Relaxed point defects in Y2ScSi2 (Immm)

Each is one defect in a periodic cell, named by the atoms that it adds and removes. Nearby atoms may have rearranged, and its site needn't be the most stable one. Unless it was free, the lattice is the bulk crystal's, which may come from another functional.

One interstitial N atom (NSc10Si20Y20, net moment 1.3 μB), relaxed in r2SCAN with the lattice free:
51
Lattice="-9.0093 5.9901 0 18.0147 -0.0057 0 13.5159 -14.9723 -10.5054" pbc="T T T"
Y 10.826 -9.006 -8.48
Sc 18.006 -12.004 -8.428
Sc 27.022 -11.999 -8.42
Si 13.58 -10.774 -8.374
Si 22.522 -10.763 -8.409
Y 7.155 -8.995 -8.384
Y 16.208 -8.991 -8.376
Y 19.833 -9.021 -8.422
Si 4.506 -7.248 -8.41
Si 13.659 -7.221 -8.347
Si 8.982 -7.758 -6.307
Si 18.025 -7.761 -6.309
Y 6.34 -6.024 -6.298
Y 11.686 -6.012 -6.328
Y 15.359 -6 -6.277
Y 20.698 -5.99 -6.32
Si 9.021 -4.263 -6.308
Si 18.002 -4.26 -6.309
Sc 4.516 -3.006 -6.307
Sc 13.505 -3.019 -6.316
Sc 18.028 -6.004 -4.212
Si 4.513 -4.763 -4.21
Si 13.485 -4.766 -4.212
Y 1.847 -3.002 -4.242
Y 7.186 -2.992 -4.199
Y 10.843 -3.032 -4.221
Y 16.189 -3.02 -4.192
Si 4.49 -1.263 -4.21
Si 13.524 -1.27 -4.211
Sc -0.007 -0.021 -4.204
Si 9.152 1.762 -2.172
Si 9.074 -1.791 -2.145
Si 18.016 -1.78 -2.11
Y 2.649 -0.013 -2.135
Y 11.701 -0.009 -2.143
Y 15.327 -0.039 -2.097
Si -0.001 1.734 -2.109
Sc -4.509 2.979 -2.099
Sc 4.49 2.969 -2.091
Y 6.32 -0.024 -2.04
N 7.128 0.239 -0.007
Si 4.269 1.241 -0.007
Si 13.477 1.214 -0.007
Y 7.186 2.685 -0.007
Y 1.783 2.97 -0.007
Y 10.814 2.982 -0.007
Y -1.82 3.108 -0.007
Si -4.691 4.701 -0.007
Si 4.467 4.729 -0.007
Sc 0.039 5.975 -0.007
Sc 8.986 5.96 -0.007
